Relaxed point defects in Ba2GeP2 (P21/c)

Each is one defect in a periodic cell, named by the atoms that it adds and removes. Nearby atoms may have rearranged, and its site needn't be the most stable one. Unless it was free, the lattice is the bulk crystal's, which may come from another functional.

Ge in place of one Ba atom (Ba23Ge13P24, charge -3, atomic moments summing to 0.4 μB), loosely relaxed in r2SCAN+rVV10:
60
Lattice="0 -9.5361 0 -6.4925 0 -7.2097 12.6968 0 -14.397" pbc="T T T"
Ba 5.615 -3.336 -19.937
Ba 5.982 -8.195 -19.733
Ge 7.879 -5.431 -18.111
Ba 9.156 -1.573 -17.331
P 6.838 -3.721 -16.871
P 7.001 -8.681 -16.697
Ba 4.685 -1.387 -16.256
Ba 4.825 -6.126 -16.205
P 10.908 -3.858 -15.799
P 2.447 -3.879 -15.671
P 2.474 -8.598 -15.563
P 11.097 -8.601 -15.455
Ba 8.839 -6.389 -15.164
Ge 7.33 -9.395 -14.572
Ge 9.698 -0.362 -14.179
Ge 1.044 -0.278 -14.231
Ba 8.078 -3.258 -13.743
Ba -0.567 -3.175 -13.696
P 5.908 -5.707 -13.175
P 5.876 -0.985 -13.171
Ba 3.562 -3.44 -12.673
Ba 3.691 -8.191 -12.543
P 1.392 -0.923 -12.062
P 1.406 -5.789 -12.026
P 10.005 -5.743 -11.985
P 10.014 -0.853 -11.964
Ba 7.803 -8.014 -11.534
Ba -0.843 -8.05 -11.432
Ge -2.365 -5.082 -11.085
Ge 6.252 -5.07 -11.008
Ge 0.019 -4.485 -10.722
Ge 8.61 -4.512 -10.635
Ba 7.056 -1.58 -10.068
P -3.851 -3.89 -9.846
Ba -1.659 -1.668 -9.811
P 4.828 -3.851 -9.687
P 4.891 -8.639 -9.569
P -3.693 -8.633 -9.522
Ba 2.479 -1.259 -9.055
Ba 2.609 -6.176 -8.968
P 0.487 -3.848 -8.604
P 0.337 -8.477 -8.282
Ba 6.746 -6.321 -7.91
Ba -1.897 -5.98 -7.824
Ge 5.175 -9.23 -7.366
Ge -3.429 -9.017 -7.246
Ge -1.05 -0.332 -6.953
P 3.806 -5.646 -6.058
P -4.677 -5.263 -6.065
Ge -3.204 -3.256 -6.129
P -4.617 -1.25 -6.08
P 3.762 -0.915 -6.038
Ba 1.207 -3.362 -5.566
Ba 1.582 -8.078 -5.291
P -0.68 -5.771 -4.717
P -0.626 -0.718 -4.735
Ba -2.817 -7.932 -4.281
Ge -2.318 -4.484 -3.67
Ba 0.538 -1.408 -1.913
Ba 0.532 -6.155 -1.767

P in place of one Ba atom (Ba23Ge12P25, charge +1), loosely relaxed in r2SCAN+rVV10:
60
Lattice="0 -9.5361 0 -6.4925 0 -7.2097 12.6968 0 -14.397" pbc="T T T"
Ba 5.779 -8.265 -19.76
Ba 5.475 -3.381 -19.838
Ge 8.282 -4.889 -18.207
Ba 9.145 -1.549 -17.351
P 6.864 -3.798 -16.863
P 6.967 -8.617 -16.812
Ba 4.581 -1.338 -16.268
Ba 4.687 -6.185 -16.137
P 2.456 -3.874 -15.704
P 10.975 -3.859 -15.722
P 2.45 -8.59 -15.568
P 11.06 -8.626 -15.545
Ba 8.813 -6.347 -15.09
Ge 7.264 -9.262 -14.625
Ge 1.042 -0.275 -14.22
Ge 9.604 -0.291 -14.244
Ba -0.518 -3.205 -13.71
Ba 8.016 -3.2 -13.718
P 5.853 -0.932 -13.29
P 5.908 -5.69 -13.212
Ba 3.546 -3.427 -12.688
Ba 3.66 -8.166 -12.52
P 1.392 -0.92 -12.055
P 9.94 -0.877 -12.06
P 1.4 -5.758 -12
P 9.996 -5.803 -11.988
Ba -0.8 -8.033 -11.458
Ba 7.731 -8.014 -11.514
Ge -2.344 -5.079 -11.07
Ge 6.243 -5.059 -11.04
Ge 0.016 -4.503 -10.681
Ge 8.594 -4.526 -10.657
Ba 7.017 -1.584 -10.07
Ba -1.616 -1.659 -9.917
P -3.824 -3.904 -9.8
P 4.83 -3.863 -9.708
P 4.871 -8.64 -9.557
P -3.702 -8.686 -9.473
Ba 2.548 -1.319 -9.098
Ba 2.643 -6.162 -8.972
P 0.467 -3.832 -8.555
P 0.3 -8.566 -8.254
Ba 6.73 -6.323 -7.923
Ba -1.872 -5.91 -7.817
Ge 5.19 -9.262 -7.377
Ge -3.408 -9.187 -7.265
Ge -1.055 -0.22 -6.872
P -4.667 -5.227 -6.09
P -4.679 -1.397 -6.064
P 3.811 -5.672 -6.032
P -3.531 -3.306 -6.043
P 3.792 -0.957 -6.032
Ba 1.413 -3.362 -5.571
Ba 1.723 -8.172 -5.309
P -0.609 -5.765 -4.708
P -0.669 -0.755 -4.734
Ba -2.845 -7.903 -4.263
Ge -1.969 -4.538 -3.454
Ba 0.573 -1.469 -1.923
Ba 0.634 -6.247 -1.754

P in place of one Ba atom (Ba23Ge12P25, charge +3), relaxed in r2SCAN+rVV10:
60
Lattice="0 -9.5361 0 -6.4925 0 -7.2097 12.6968 0 -14.397" pbc="T T T"
Ba 5.643 -3.412 -19.904
Ba 5.648 -8.201 -19.679
Ge 8.316 -4.927 -18.336
Ba 9.098 -1.616 -17.413
P 6.933 -3.922 -16.896
P 6.942 -8.671 -16.791
Ba 4.581 -1.387 -16.308
Ba 4.676 -6.182 -16.161
P 2.395 -3.864 -15.669
P 10.977 -3.886 -15.697
P 2.43 -8.593 -15.58
P 10.978 -8.585 -15.565
Ba 8.737 -6.36 -15.066
Ge 7.252 -9.343 -14.645
Ge 9.589 -0.288 -14.23
Ge 1.014 -0.232 -14.226
Ba -0.532 -3.184 -13.746
Ba 8.046 -3.211 -13.712
P 5.83 -0.942 -13.27
P 5.869 -5.663 -13.204
Ba 3.588 -3.342 -12.716
Ba 3.703 -8.154 -12.554
P 9.908 -0.972 -12.07
P 1.361 -0.856 -12.064
P 9.936 -5.691 -11.977
P 1.438 -5.627 -11.88
Ba 7.744 -8.009 -11.528
Ba -0.779 -7.839 -11.534
Ge 6.187 -5.034 -11.037
Ge -2.322 -4.964 -10.928
Ge 8.531 -4.518 -10.614
Ge -0.004 -4.442 -10.635
Ba -1.487 -1.348 -10.281
Ba 6.982 -1.562 -10.094
P 4.771 -3.867 -9.655
P -3.737 -8.644 -9.503
P 4.807 -8.576 -9.548
P -3.465 -3.743 -9.298
Ba 2.587 -1.339 -9.122
Ba 2.632 -6.169 -8.878
P 0.112 -3.738 -8.419
P 0.289 -8.681 -8.331
Ba 6.731 -6.305 -7.936
P -1.923 -3.113 -7.763
Ba -1.892 -6.276 -7.62
Ge -3.456 -9.423 -7.409
Ge 5.158 -9.234 -7.38
Ge -1.078 -0.317 -6.939
P 3.737 -0.954 -6.084
P -4.842 -0.939 -6.042
P -4.765 -5.854 -5.896
P 3.699 -5.554 -5.853
Ba 1.378 -3.31 -5.382
Ba 1.646 -8.21 -5.312
P -0.708 -0.89 -4.805
P -0.504 -5.836 -4.594
Ba -2.881 -8.053 -4.234
Ge -1.969 -4.686 -3.376
Ba 0.387 -1.342 -1.811
Ba 0.59 -6.251 -1.595

P in place of one Ba atom (Ba23Ge12P25, charge -1), loosely relaxed in r2SCAN+rVV10:
60
Lattice="0 -9.5361 0 -6.4925 0 -7.2097 12.6968 0 -14.397" pbc="T T T"
Ba 5.86 -8.227 -19.763
Ba 5.592 -3.342 -19.829
Ge 8.223 -5.189 -18.124
Ba 9.112 -1.685 -17.398
P 6.956 -8.686 -16.764
P 6.871 -3.874 -16.814
Ba 4.629 -1.393 -16.262
Ba 4.729 -6.187 -16.145
P 2.447 -3.885 -15.677
P 11.017 -3.902 -15.696
P 2.466 -8.607 -15.567
P 11.072 -8.636 -15.515
Ba 8.833 -6.393 -15.096
Ge 7.291 -9.322 -14.595
Ge 1.042 -0.283 -14.228
Ge 9.642 -0.33 -14.224
Ba -0.527 -3.201 -13.72
Ba 8.071 -3.248 -13.715
P 5.905 -5.715 -13.182
P 5.868 -0.981 -13.249
Ba 3.562 -3.436 -12.677
Ba 3.679 -8.186 -12.529
P 1.394 -0.925 -12.064
P 1.409 -5.753 -12.015
P 10.012 -5.764 -11.965
P 9.97 -0.868 -12.023
Ba -0.804 -8.007 -11.466
Ba 7.777 -8.009 -11.519
Ge -2.364 -5.075 -11.08
Ge 6.245 -5.072 -11.017
Ge 0.007 -4.469 -10.713
Ge 8.598 -4.526 -10.636
Ba 7.03 -1.588 -10.081
Ba -1.627 -1.623 -9.926
P -3.826 -3.858 -9.847
P 4.829 -3.858 -9.698
P -3.646 -8.551 -9.622
P 4.883 -8.636 -9.563
Ba 2.509 -1.283 -9.081
Ba 2.61 -6.149 -8.978
P 0.468 -3.813 -8.581
P 0.316 -8.497 -8.317
Ba 6.733 -6.327 -7.919
Ba -1.91 -5.841 -7.755
Ge 5.185 -9.263 -7.378
Ge -3.435 -9.045 -7.402
Ge -1.096 -0.172 -6.952
P 3.821 -5.662 -6.053
P -4.688 -1.151 -6.141
P 3.783 -0.962 -6.052
P -4.675 -5.246 -6.036
P -3.764 -3.157 -5.81
Ba 1.318 -3.401 -5.564
Ba 1.669 -8.138 -5.358
P -0.641 -0.775 -4.814
P -0.611 -5.852 -4.659
Ba -2.813 -8.047 -4.24
Ge -2.041 -4.552 -3.484
Ba 0.582 -1.414 -1.937
Ba 0.626 -6.186 -1.734

P in place of one Ba atom (Ba23Ge12P25, charge -3), loosely relaxed in r2SCAN+rVV10:
60
Lattice="0 -9.5361 0 -6.4925 0 -7.2097 12.6968 0 -14.397" pbc="T T T"
Ba 5.784 -3.357 -19.949
Ba 5.705 -8.24 -19.719
Ge 8.291 -5.056 -18.171
Ba 9.133 -1.581 -17.441
P 6.877 -3.796 -16.845
P 6.846 -8.651 -16.722
Ba 4.602 -1.413 -16.306
Ba 4.723 -6.105 -16.167
P 10.959 -3.871 -15.65
P 2.431 -8.597 -15.578
P 2.37 -3.864 -15.64
P 10.937 -8.64 -15.523
Ba 8.797 -6.349 -15.136
Ge 7.198 -9.289 -14.565
Ge 1.004 -0.279 -14.241
Ge 9.544 -0.338 -14.217
Ba -0.601 -3.193 -13.698
Ba 8.047 -3.244 -13.723
P 5.849 -5.706 -13.163
P 5.782 -1.008 -13.248
Ba 3.646 -8.197 -12.551
Ba 3.506 -3.437 -12.623
P 1.347 -0.916 -12.074
P 1.376 -5.787 -12.014
P 9.858 -0.976 -12.033
P 9.966 -5.676 -11.939
Ba 7.764 -7.986 -11.518
Ba -0.863 -8.017 -11.434
Ge -2.453 -5.181 -10.969
Ge 6.194 -5.066 -10.988
Ge -0.045 -4.484 -10.745
Ge 8.541 -4.478 -10.616
Ba 6.96 -1.586 -10.097
Ba -1.805 -1.576 -10.011
P -3.89 -3.899 -9.755
P 4.767 -3.877 -9.652
P 4.858 -8.679 -9.597
P -3.706 -8.581 -9.56
Ba 2.621 -6.289 -8.966
Ba 2.345 -1.233 -9.024
P 0.657 -3.959 -8.594
P 0.276 -8.461 -8.275
Ba 6.698 -6.324 -7.902
Ba -1.98 -5.853 -7.658
P -0.838 -2.891 -7.475
Ge 5.145 -9.246 -7.391
Ge -3.321 -9.068 -7.31
Ge -1.001 -0.441 -6.987
P -4.808 -0.854 -6.066
P 3.725 -0.935 -6.091
P 3.816 -5.686 -6.006
P -4.901 -5.772 -5.864
Ba 1.397 -3.453 -5.435
Ba 1.56 -8.121 -5.279
P -0.659 -0.738 -4.715
P -0.643 -5.865 -4.591
Ba -2.951 -7.971 -4.308
Ge -2.042 -4.449 -3.494
Ba 0.555 -1.347 -1.838
Ba 0.56 -6.2 -1.651

P in place of one Ba atom (Ba23Ge12P25, charge -5), loosely relaxed in r2SCAN+rVV10:
60
Lattice="0 -9.5361 0 -6.4925 0 -7.2097 12.6968 0 -14.397" pbc="T T T"
Ba 5.505 -3.39 -19.861
P 6.292 -8.56 -19.607
P 4.453 -0.228 -19.258
Ge 8.194 -5.118 -18.212
P 6.883 -8.422 -17.464
Ba 8.983 -1.515 -17.237
P 6.794 -3.837 -16.899
Ba 4.658 -6.204 -16.349
Ba 4.652 -1.367 -16.249
P 10.836 -8.695 -15.832
P 2.427 -3.877 -15.596
P 10.9 -3.907 -15.605
P 2.426 -8.624 -15.52
Ba 8.71 -6.425 -15.209
Ge 7.339 -0.04 -14.588
Ge 1.011 -0.326 -14.191
Ge 9.753 -0.099 -14.04
Ba -0.531 -3.258 -13.658
Ba 7.925 -3.321 -13.725
P 5.858 -5.716 -13.166
P 5.868 -0.982 -13
Ba 3.64 -3.464 -12.643
Ba 3.728 -8.179 -12.51
P 1.343 -5.718 -11.955
P 9.875 -5.618 -12
P 1.375 -0.925 -12.02
Ba -0.809 -8.041 -11.459
Ba 7.835 -7.974 -11.533
Ge -2.493 -5.216 -10.956
Ge 6.406 -5.071 -10.918
Ge 8.817 -3.919 -10.76
Ge -0.112 -4.539 -10.604
Ba -1.723 -1.672 -10.046
Ba 6.843 -1.599 -9.992
P -3.702 -8.491 -9.614
P -3.881 -3.937 -9.64
P 4.786 -3.86 -9.6
P 4.765 -8.641 -9.479
Ba 2.606 -6.102 -8.957
Ba 2.42 -1.351 -9.011
P 0.258 -3.905 -8.44
P 0.46 -8.387 -8.294
Ba 6.689 -6.332 -7.959
Ba -1.915 -6.353 -7.886
Ge -3.338 -0.031 -7.598
Ge 5.128 -9.256 -7.315
Ge -0.837 -0.42 -7.143
Ba -2.562 -3.089 -6.444
P -4.696 -5.374 -6.05
P 3.775 -5.683 -5.983
P 3.726 -0.992 -6.008
P -5.013 -0.669 -6.04
Ba 1.429 -3.438 -5.45
Ba 1.542 -8.108 -5.254
P -0.682 -0.861 -4.834
P -0.687 -5.718 -4.678
Ba -2.953 -7.98 -4.535
Ge -2.121 -4.403 -3.427
Ba 0.421 -1.382 -1.871
Ba 0.377 -6.353 -1.437

P in place of one Ba atom (Ba23Ge12P25, charge +2, atomic moments summing to 0.4 μB), relaxed in r2SCAN+rVV10:
60
Lattice="0 -9.5361 0 -6.4925 0 -7.2097 12.6968 0 -14.397" pbc="T T T"
Ba 5.663 -3.438 -19.899
Ba 5.652 -8.212 -19.673
Ge 8.337 -4.981 -18.29
Ba 9.099 -1.635 -17.397
P 6.929 -3.914 -16.885
P 6.926 -8.673 -16.779
Ba 4.595 -1.393 -16.314
Ba 4.684 -6.167 -16.154
P 2.389 -3.861 -15.656
P 10.995 -3.892 -15.69
P 2.43 -8.595 -15.58
P 10.983 -8.585 -15.548
Ba 8.757 -6.351 -15.1
Ge 7.255 -9.322 -14.626
Ge 9.589 -0.316 -14.238
Ge 1.013 -0.241 -14.233
Ba -0.535 -3.178 -13.754
Ba 8.045 -3.227 -13.694
P 5.83 -0.953 -13.27
P 5.855 -5.669 -13.186
Ba 3.6 -3.35 -12.71
Ba 3.709 -8.166 -12.561
P 9.908 -0.978 -12.069
P 1.362 -0.859 -12.067
P 9.935 -5.692 -11.96
P 1.439 -5.636 -11.888
Ba 7.751 -7.995 -11.54
Ba -0.784 -7.849 -11.533
Ge 6.187 -5.053 -11.012
Ge -2.321 -4.984 -10.931
Ge -0.005 -4.421 -10.665
Ge 8.526 -4.497 -10.612
Ba -1.493 -1.35 -10.281
Ba 6.989 -1.553 -10.099
P 4.764 -3.856 -9.65
P -3.741 -8.634 -9.501
P 4.803 -8.573 -9.543
P -3.466 -3.732 -9.32
Ba 2.585 -1.329 -9.118
Ba 2.628 -6.161 -8.885
P 0.136 -3.737 -8.441
P 0.282 -8.68 -8.334
Ba 6.737 -6.312 -7.946
P -1.905 -3.108 -7.78
Ba -1.9 -6.261 -7.619
Ge -3.469 -9.405 -7.4
Ge 5.155 -9.225 -7.371
Ge -1.088 -0.33 -6.947
P 3.732 -0.955 -6.084
P -4.84 -0.949 -6.043
P -4.774 -5.858 -5.891
P 3.703 -5.549 -5.868
Ba 1.357 -3.335 -5.384
Ba 1.633 -8.2 -5.311
P -0.695 -0.887 -4.812
P -0.51 -5.851 -4.595
Ba -2.885 -8.047 -4.227
Ge -1.981 -4.613 -3.426
Ba 0.383 -1.341 -1.808
Ba 0.575 -6.223 -1.594

P in place of one Ba atom (Ba23Ge12P25, charge -2, atomic moments summing to 0.5 μB), loosely relaxed in r2SCAN+rVV10:
60
Lattice="0 -9.5361 0 -6.4925 0 -7.2097 12.6968 0 -14.397" pbc="T T T"
Ba 5.761 -3.397 -19.94
Ba 5.708 -8.243 -19.715
Ge 8.308 -5.061 -18.193
Ba 9.129 -1.602 -17.424
P 6.883 -3.825 -16.862
P 6.863 -8.656 -16.738
Ba 4.605 -1.415 -16.308
Ba 4.714 -6.12 -16.164
P 10.96 -3.878 -15.657
P 2.432 -8.602 -15.574
P 2.37 -3.865 -15.648
P 10.942 -8.633 -15.523
Ba 8.787 -6.34 -15.147
Ge 7.21 -9.297 -14.581
Ge 1.008 -0.278 -14.236
Ge 9.55 -0.336 -14.218
Ba -0.588 -3.197 -13.712
Ba 8.042 -3.246 -13.72
P 5.793 -0.995 -13.251
P 5.845 -5.7 -13.165
Ba 3.652 -8.191 -12.553
Ba 3.518 -3.423 -12.646
P 1.343 -0.913 -12.065
P 1.36 -5.755 -11.989
P 9.87 -0.979 -12.04
P 9.956 -5.685 -11.947
Ba 7.754 -7.99 -11.519
Ba -0.857 -8.016 -11.427
Ge -2.46 -5.14 -11.008
Ge 6.187 -5.059 -10.992
Ge -0.086 -4.5 -10.727
Ge 8.532 -4.488 -10.618
Ba -1.752 -1.606 -10.061
Ba 6.965 -1.572 -10.095
P -3.879 -3.901 -9.751
P 4.76 -3.862 -9.658
P 4.841 -8.64 -9.573
P -3.702 -8.589 -9.52
Ba 2.589 -6.225 -8.95
Ba 2.406 -1.224 -9.032
P 0.577 -3.86 -8.582
P 0.277 -8.473 -8.269
Ba 6.7 -6.326 -7.909
Ba -1.999 -5.856 -7.66
Ge 5.151 -9.24 -7.377
P -0.933 -2.87 -7.401
Ge -3.329 -9.236 -7.349
Ge -0.947 -0.428 -6.952
P -4.79 -0.893 -6.064
P 3.73 -0.928 -6.074
P 3.807 -5.673 -6.022
P -4.878 -5.799 -5.882
Ba 1.399 -3.424 -5.434
Ba 1.594 -8.102 -5.276
P -0.634 -0.717 -4.695
P -0.628 -5.861 -4.613
Ba -2.917 -7.985 -4.293
Ge -2.032 -4.458 -3.501
Ba 0.509 -1.368 -1.834
Ba 0.533 -6.197 -1.661

P in place of one Ge atom (Ba24Ge11P25, charge -1), relaxed in r2SCAN+rVV10:
60
Lattice="0 -9.5361 0 -6.4925 0 -7.2097 12.6968 0 -14.397" pbc="T T T"
Ba 5.583 -3.37 -19.912
Ba 5.728 -8.15 -19.625
Ge 8.213 -5.118 -18.198
Ba 9.054 -1.622 -17.235
P 6.824 -3.842 -16.875
P 6.969 -8.659 -16.639
Ba 4.677 -1.347 -16.271
Ba 4.695 -6.137 -16.134
P 10.925 -3.927 -15.679
P 2.4 -3.839 -15.651
P 2.425 -8.581 -15.565
P 11.041 -8.483 -15.47
Ba 8.743 -6.39 -15.089
P 7.425 -9.357 -14.597
Ge 9.882 -0.62 -14.306
Ge 1.018 -0.241 -14.218
Ba -0.518 -3.195 -13.708
Ba 8.02 -3.166 -13.717
P 5.933 -0.793 -13.288
P 5.835 -5.632 -13.163
Ba 3.599 -3.334 -12.697
Ba 3.653 -8.13 -12.537
P 1.359 -0.897 -12.055
P 1.416 -5.671 -11.958
P 9.923 -0.838 -11.97
P 9.953 -5.688 -11.938
Ba 7.73 -7.973 -11.634
Ba -0.806 -7.96 -11.516
Ge -2.355 -5.044 -11
Ge 6.199 -5.022 -10.997
Ge 8.549 -4.46 -10.617
Ge -0.005 -4.449 -10.629
Ba -1.575 -1.547 -10.092
Ba 7.048 -1.508 -10.083
P -3.769 -3.827 -9.664
P 4.798 -3.782 -9.668
P -3.731 -8.638 -9.565
P 4.824 -8.618 -9.558
Ba 2.524 -1.355 -9.088
Ba 2.628 -6.109 -8.932
P 0.367 -8.575 -8.352
P 0.323 -3.845 -8.446
Ba -1.858 -6.326 -7.928
Ba 6.721 -6.313 -7.944
Ge -3.395 -9.271 -7.394
Ge 5.158 -9.245 -7.384
Ge -1.043 -0.286 -7.026
Ba -2.617 -3.227 -6.463
P 3.753 -0.945 -6.051
P -4.787 -5.681 -5.998
P 3.802 -5.67 -5.969
P -4.8 -0.944 -6.05
Ba 1.486 -3.408 -5.461
Ba 1.587 -8.165 -5.313
P -0.698 -0.924 -4.859
P -0.686 -5.725 -4.801
Ba -2.874 -8.028 -4.3
Ge -2.127 -4.612 -3.4
Ba 0.39 -1.34 -1.844
Ba 0.539 -6.159 -1.731

P in place of one Ge atom (Ba48Ge23P49, charge +1), relaxed in r2SCAN+rVV10:
120
Lattice="10.6287 9.5361 -7.1948 10.6287 -9.5361 -7.1948 -15.0532 0 -7.2171" pbc="T T T"
Ba 5.731 1.357 -19.703
P 3.44 -0.915 -19.235
Ba 0.511 -1.558 -17.297
Ba 9.072 -1.567 -17.3
P 6.952 0.873 -16.617
Ba 4.593 -1.391 -16.289
Ba 13.186 -1.381 -16.28
Ba 4.675 3.412 -16.11
P 2.403 -3.85 -15.648
P 10.972 0.92 -15.552
P 2.399 5.684 -15.649
P 2.45 0.937 -15.544
Ba 0.237 -6.326 -15.123
Ba 0.228 3.212 -15.122
Ba 8.757 3.217 -15.098
P 7.349 0.19 -14.627
Ge -1.313 0.281 -14.591
Ge 15.806 0.292 -14.571
Ge 1.034 -0.295 -14.225
Ge 18.154 -0.286 -14.195
Ge 9.622 -0.25 -14.185
Ba -0.524 -3.223 -13.69
Ba 8.035 -3.231 -13.71
Ba -0.518 6.321 -13.694
P -2.728 -0.947 -13.268
P 14.389 -0.939 -13.252
P 5.957 -0.812 -13.335
P -2.689 -5.709 -13.155
P 5.877 -5.675 -13.167
P -2.688 3.848 -13.163
P 5.866 3.86 -13.164
P -2.725 8.602 -13.245
Ba -4.986 -3.408 -12.688
Ba 3.569 -3.41 -12.694
Ba 12.148 -3.409 -12.675
Ba -4.989 6.132 -12.701
Ba 3.572 6.148 -12.687
Ba -4.9 1.364 -12.536
Ba 3.641 1.403 -12.517
Ba 12.257 1.393 -12.492
P -7.194 -0.921 -12.066
P 1.386 -0.924 -12.056
P 9.898 -0.93 -12.065
P -7.156 3.828 -11.959
P 1.362 8.626 -12.036
P -7.149 -5.716 -11.949
P 1.414 -5.704 -11.944
P 9.961 -5.697 -11.949
P 1.402 3.834 -11.941
P 9.96 3.815 -11.949
Ba -0.789 -7.977 -11.524
Ba -0.801 1.55 -11.517
Ba 7.722 1.564 -11.549
Ba 16.329 1.553 -11.497
Ge -2.349 -5.051 -10.992
Ge 14.774 -5.051 -10.977
Ge 6.212 -5.041 -10.995
Ge -2.353 4.487 -10.995
Ge 6.205 4.491 -10.991
Ge 14.773 4.486 -10.981
Ge -8.565 -4.489 -10.626
Ge -0.008 -4.502 -10.605
Ge 8.552 -4.486 -10.612
Ge -8.564 5.047 -10.625
Ge -0.013 5.05 -10.612
Ge 8.55 5.041 -10.615
Ba -10.115 -1.555 -10.098
Ba -1.556 -1.562 -10.086
Ba 7.018 -1.548 -10.086
Ba 7.011 7.982 -10.08
P -3.763 -3.844 -9.654
P 4.8 -3.808 -9.673
P -3.768 5.712 -9.665
P 4.798 5.708 -9.655
P 13.36 -3.829 -9.646
P -3.721 0.911 -9.567
P 4.837 0.906 -9.576
P 13.359 5.702 -9.648
P 4.838 -8.614 -9.547
P 13.398 0.911 -9.548
Ba -6.023 -1.368 -9.092
Ba 2.536 -1.372 -9.08
Ba 11.115 -1.374 -9.057
Ba 2.647 -6.117 -8.922
Ba 11.189 -6.136 -8.912
Ba -5.931 3.39 -8.933
Ba 2.627 3.398 -8.91
Ba 11.183 3.397 -8.912
P 0.321 -3.865 -8.436
P 8.891 -3.833 -8.448
P 8.929 0.93 -8.365
P 0.315 5.703 -8.44
P 8.891 5.681 -8.447
P 8.947 -8.587 -8.308
P -8.189 0.936 -8.349
P 0.373 0.938 -8.345
Ba 6.735 -6.319 -7.909
Ba -1.835 3.2 -7.923
Ba 6.723 3.21 -7.919
Ge -11.944 0.286 -7.393
Ge -3.385 0.28 -7.393
Ge 5.178 0.276 -7.4
Ge -9.601 -0.282 -7.016
Ge -1.04 -0.281 -7.012
Ge 7.522 -0.286 -7.02
Ba -2.592 -3.204 -6.486
Ba 5.97 -3.209 -6.486
Ba 5.976 6.319 -6.483
P -4.798 -0.937 -6.061
P 3.765 -0.937 -6.062
P 3.81 -5.685 -5.959
P 3.804 3.85 -5.953
Ba 1.502 -3.398 -5.479
Ba -6.962 1.369 -5.327
Ba 1.596 1.366 -5.315
P -0.702 -0.914 -4.839
Ba -2.868 1.557 -4.314
Ba 5.69 1.552 -4.315
P 2.77 0.916 -2.347
Ba 0.475 -1.368 -1.874

Ge in place of one P atom (Ba48Ge25P47, charge -1), relaxed in r2SCAN+rVV10:
120
Lattice="10.6287 9.5361 -7.1948 10.6287 -9.5361 -7.1948 -15.0532 0 -7.2171" pbc="T T T"
Ba 5.725 1.397 -19.797
P 3.426 -0.929 -19.268
Ba 0.512 -1.556 -17.298
Ba 9.114 -1.568 -17.275
Ge 6.878 0.974 -16.885
Ba 4.605 -1.36 -16.275
Ba 13.16 -1.373 -16.277
Ba 4.696 3.44 -16.126
P 2.397 -3.854 -15.652
P 2.376 5.7 -15.652
P 2.432 0.941 -15.556
P 11.017 0.928 -15.528
Ba 0.228 -6.325 -15.117
Ba 0.229 3.21 -15.124
Ba 8.847 3.197 -15.087
Ge -1.32 0.278 -14.599
Ge 7.218 0.264 -14.637
Ge 15.795 0.272 -14.589
Ge 1.024 -0.276 -14.22
Ge 9.562 -0.29 -14.195
Ge 18.136 -0.291 -14.215
Ba -0.517 -3.216 -13.684
Ba 8.048 -3.204 -13.689
Ba -0.527 6.32 -13.692
P -2.732 -0.941 -13.265
P 14.388 -0.95 -13.25
P -2.73 8.589 -13.281
P -2.692 -5.671 -13.181
P 5.874 -5.693 -13.164
P 5.85 -0.958 -13.221
P -2.688 3.841 -13.167
P 5.882 3.847 -13.148
Ba -4.976 -3.403 -12.697
Ba 3.584 -3.396 -12.686
Ba 12.127 -3.401 -12.687
Ba -4.977 6.148 -12.68
Ba 3.578 6.12 -12.684
Ba -4.901 1.366 -12.528
Ba 3.688 1.351 -12.545
Ba 12.208 1.352 -12.516
P -7.2 -0.925 -12.054
P 1.37 -0.913 -12.053
P 1.385 8.596 -12.066
P -7.173 -5.689 -11.971
P 9.939 -0.937 -12.011
P -7.155 3.826 -11.959
P 1.412 3.807 -11.959
P 1.399 -5.697 -11.95
P 9.963 -5.719 -11.944
P 9.97 3.82 -11.918
Ba -0.762 -7.994 -11.529
Ba -0.8 1.543 -11.521
Ba 7.767 1.53 -11.524
Ba 16.324 1.554 -11.513
Ge 6.212 -5.057 -10.994
Ge -2.347 4.473 -10.995
Ge 6.211 4.479 -10.981
Ge 14.76 4.486 -10.987
Ge -2.422 -5.179 -10.949
Ge -8.584 -4.485 -10.627
Ge -0.051 -4.469 -10.639
Ge 8.555 -4.491 -10.614
Ge -8.569 5.045 -10.628
Ge 0.002 5.03 -10.624
Ge 8.553 5.045 -10.601
Ba -10.127 -1.556 -10.112
Ba -1.558 -1.57 -10.097
Ba 7.008 -1.559 -10.079
Ba 6.997 7.977 -10.093
P -3.779 -3.807 -9.681
P 4.799 -3.843 -9.655
P 13.361 -3.834 -9.653
P -3.751 5.697 -9.665
P 4.795 5.701 -9.651
P 13.351 5.705 -9.652
P 4.822 -8.622 -9.563
P -3.725 0.914 -9.568
P 4.834 0.91 -9.557
P 13.397 0.916 -9.551
Ba -6.022 -1.377 -9.093
Ba 2.535 -1.382 -9.092
Ba 11.096 -1.375 -9.08
Ba 2.598 -6.142 -8.931
Ba 11.19 -6.141 -8.914
Ba -5.932 3.4 -8.93
Ba 2.631 3.385 -8.927
Ba 11.186 3.395 -8.906
P 0.32 -3.858 -8.451
P 0.344 5.652 -8.451
P 8.904 -8.617 -8.382
P 8.887 -3.867 -8.44
P -8.188 0.942 -8.362
P 8.887 5.689 -8.431
P 0.37 0.933 -8.35
P 8.93 0.939 -8.332
Ba 6.706 -6.331 -7.923
Ba -1.838 3.211 -7.921
Ba 6.725 3.207 -7.915
Ge -11.944 0.273 -7.41
Ge -3.386 0.274 -7.4
Ge 5.169 0.279 -7.387
Ge -9.595 -0.297 -7.039
Ge -1.041 -0.297 -7.023
Ge 7.516 -0.286 -7.006
Ba -2.591 -3.229 -6.503
Ba 5.97 -3.22 -6.488
Ba 5.966 6.317 -6.487
P 3.755 -0.951 -6.064
P -4.8 -0.947 -6.069
P 3.797 -5.696 -5.96
P 3.804 3.836 -5.957
Ba 1.497 -3.413 -5.496
Ba -6.975 1.369 -5.331
Ba 1.59 1.363 -5.325
P -0.704 -0.926 -4.852
Ba -2.878 1.545 -4.328
Ba 5.691 1.549 -4.312
Ge 4.141 4.481 -3.789
P 2.769 0.916 -2.364
Ba 0.47 -1.376 -1.889
